Relaxed structures from a DFT study of the fcc Rh(111) / 3 atomic planes of Ta-terminated rock-salt TaN(111) / fcc Rh(111) junction

They can include metastable forms and reference structures, such as a clean host or a free molecule. Learned potentials proposed many of the starting structures, and made any amorphous part.

The stack (N3Rh40Ta6), relaxed in r2SCAN under constraints:
49
Lattice="5.3783 0 0 -2.6892 4.6578 0 0 0 38" pbc="T T F"
Rh 0 1.553 6.5
Rh 2.689 1.553 6.5
Rh -1.345 3.881 6.5
Rh 1.345 3.881 6.5
Rh 1.345 0.776 8.694
Rh 4.034 0.776 8.694
Rh 0 3.105 8.694
Rh 2.689 3.105 8.694
Rh 0.005 0.008 10.857
Rh 1.345 2.331 10.855
Rh 4.028 2.331 10.856
Rh 0.005 4.653 10.857
Rh 2.67 1.524 13.049
Rh 1.383 3.886 13.05
Rh -0.021 1.59 13.05
Rh -1.346 3.886 13.061
Rh 1.249 0.776 15.302
Rh 2.742 3.036 15.305
Rh 0.037 3.199 15.304
Rh 4.032 0.785 15.382
Ta 2.288 0.802 17.479
Ta -0.465 2.286 17.479
Ta 2.198 3.93 17.478
N -1.349 3.892 18.616
N 1.341 2.34 18.771
N 4.029 0.786 18.892
Ta 0.476 0.745 20.042
Ta 3.155 2.389 20.041
Ta 0.391 3.886 20.041
Rh -1.348 3.896 22.135
Rh 2.633 1.492 22.218
Rh -0.043 1.65 22.217
Rh 1.433 3.888 22.217
Rh 0.016 0.047 24.471
Rh 1.342 2.342 24.465
Rh 3.991 2.343 24.472
Rh 0.017 4.637 24.471
Rh 1.348 0.789 26.665
Rh 4.03 0.788 26.667
Rh -0.007 3.112 26.665
Rh 2.682 3.124 26.666
Rh -0.006 1.564 28.828
Rh 2.684 1.564 28.828
Rh -1.35 3.893 28.828
Rh 1.339 3.893 28.828
Rh -0.006 0.011 31.022
Rh 2.684 0.011 31.022
Rh -1.35 2.34 31.022
Rh 1.339 2.34 31.022

The stack (N3Rh40Ta6), relaxed in r2SCAN under constraints:
49
Lattice="5.3783 0 0 -2.6892 4.6578 0 0 0 38" pbc="T T F"
Rh 0 1.553 6.5
Rh 2.689 1.553 6.5
Rh -1.345 3.881 6.5
Rh 1.345 3.881 6.5
Rh 1.345 0.776 8.694
Rh 4.034 0.776 8.694
Rh 0 3.105 8.694
Rh 2.689 3.105 8.694
Rh -0.001 0.007 10.854
Rh -1.342 2.33 10.857
Rh 1.354 2.33 10.854
Rh -0.001 4.651 10.854
Rh 2.722 1.522 13.047
Rh 0.021 1.598 13.046
Rh -1.383 3.881 13.047
Rh 1.35 3.886 13.059
Rh -0.046 0.083 15.306
Rh 1.44 2.344 15.303
Rh -0.032 4.586 15.308
Rh -1.337 2.339 15.391
Ta 3.164 0.837 17.477
Ta 0.411 2.328 17.476
Ta -2.19 3.857 17.475
N 1.359 3.893 18.616
N 1.359 0.788 18.76
N -1.331 2.34 18.9
Ta 4.931 0.735 20.04
Ta 2.217 2.38 20.042
Ta -0.379 3.906 20.04
Rh 1.368 3.895 22.135
Rh 2.768 1.491 22.214
Rh 0.062 1.65 22.214
Rh -1.413 3.887 22.218
Rh 0.008 0.045 24.468
Rh -1.316 2.342 24.457
Rh 1.411 2.342 24.468
Rh 0.01 4.637 24.469
Rh 1.376 0.788 26.662
Rh 4.059 0.789 26.662
Rh 0.035 3.111 26.661
Rh 2.725 3.124 26.661
Rh 0.033 1.565 28.824
Rh 2.722 1.565 28.824
Rh -1.312 3.894 28.824
Rh 1.377 3.894 28.824
Rh 0.033 0.012 31.017
Rh 2.722 0.012 31.017
Rh -1.312 2.341 31.017
Rh 1.377 2.341 31.017

The stack (N3Rh40Ta6), relaxed in r2SCAN under constraints:
49
Lattice="5.3783 0 0 -2.6892 4.6578 0 0 0 38" pbc="T T F"
Rh 0 1.553 6.5
Rh 2.689 1.553 6.5
Rh -1.345 3.881 6.5
Rh 1.345 3.881 6.5
Rh 1.345 0.776 8.694
Rh 4.034 0.776 8.694
Rh 0 3.105 8.694
Rh 2.689 3.105 8.694
Rh 2.688 0.001 10.855
Rh 5.37 0.002 10.855
Rh -1.342 2.336 10.856
Rh 1.347 2.323 10.856
Rh 2.722 1.555 13.049
Rh -1.37 3.916 13.049
Rh 1.321 3.851 13.048
Rh -0.005 1.555 13.06
Rh 4.078 0.706 15.304
Rh 1.373 0.865 15.302
Rh -0.103 3.101 15.298
Rh 2.677 3.11 15.382
Ta 3.525 1.598 17.475
Ta 0.928 3.125 17.477
Ta -1.83 4.612 17.477
N -0.024 1.56 18.617
N 2.665 0.008 18.757
N 2.666 3.112 18.901
Ta 4.47 0.057 20.04
Ta 1.717 1.547 20.041
Ta -0.884 3.077 20.042
Rh -0.035 1.562 22.127
Rh 2.742 1.569 22.215
Rh 1.269 3.811 22.21
Rh -1.433 3.964 22.21
Rh 4.022 0.748 24.47
Rh 1.321 0.824 24.471
Rh -0.084 3.107 24.471
Rh 2.649 3.112 24.459
Rh -0.044 1.557 26.66
Rh 2.653 1.558 26.663
Rh -1.392 3.892 26.663
Rh 1.298 3.879 26.663
Rh 2.642 0.005 28.823
Rh 5.331 0.005 28.823
Rh 1.297 2.333 28.823
Rh 3.987 2.333 28.823
Rh 1.297 0.781 31.017
Rh 3.987 0.781 31.017
Rh -0.047 3.11 31.017
Rh 2.642 3.11 31.017

One of the parted halves (N3Rh20Ta6), relaxed in r2SCAN with the first 8 atoms held:
29
Lattice="5.3783 0 0 -2.6892 4.6578 0 0 0 38" pbc="T T F"
Rh 0 1.553 6.5
Rh 2.689 1.553 6.5
Rh -1.345 3.881 6.5
Rh 1.345 3.881 6.5
Rh 1.345 0.776 8.694
Rh 4.034 0.776 8.694
Rh 0 3.105 8.694
Rh 2.689 3.105 8.694
Rh 0.007 0.006 10.858
Rh 1.347 2.329 10.855
Rh 4.03 2.33 10.857
Rh 0.006 4.652 10.858
Rh 2.67 1.52 13.051
Rh -0.019 1.59 13.052
Rh -1.343 3.884 13.061
Rh 1.387 3.883 13.052
Rh 1.248 0.772 15.305
Rh 2.746 3.029 15.306
Rh 0.042 3.199 15.307
Rh 4.035 0.782 15.362
Ta 2.296 0.785 17.492
Ta -0.471 2.282 17.491
Ta 2.212 3.931 17.49
N 1.345 2.332 18.695
N -1.344 3.885 18.678
N 4.034 0.779 18.849
Ta 0.471 0.775 19.961
Ta 3.128 2.352 19.959
Ta 0.434 3.864 19.959

One of the parted halves (Rh20), relaxed in r2SCAN with the first 8 atoms held:
20
Lattice="5.3783 0 0 -2.6892 4.6578 0 0 0 38" pbc="T T F"
Rh -0.006 1.564 28.828
Rh 2.684 1.564 28.828
Rh -1.35 3.893 28.828
Rh 1.339 3.893 28.828
Rh -0.006 0.011 31.022
Rh 2.684 0.011 31.022
Rh -1.35 2.34 31.022
Rh 1.339 2.34 31.022
Rh -0.007 1.569 22.303
Rh 2.682 1.57 22.303
Rh -1.352 3.898 22.303
Rh 1.338 3.898 22.304
Rh -0.004 0.019 24.454
Rh 2.686 0.02 24.454
Rh -1.348 2.349 24.454
Rh 1.341 2.349 24.454
Rh 1.34 0.792 26.644
Rh 4.029 0.792 26.644
Rh -0.004 3.121 26.644
Rh 2.684 3.121 26.644
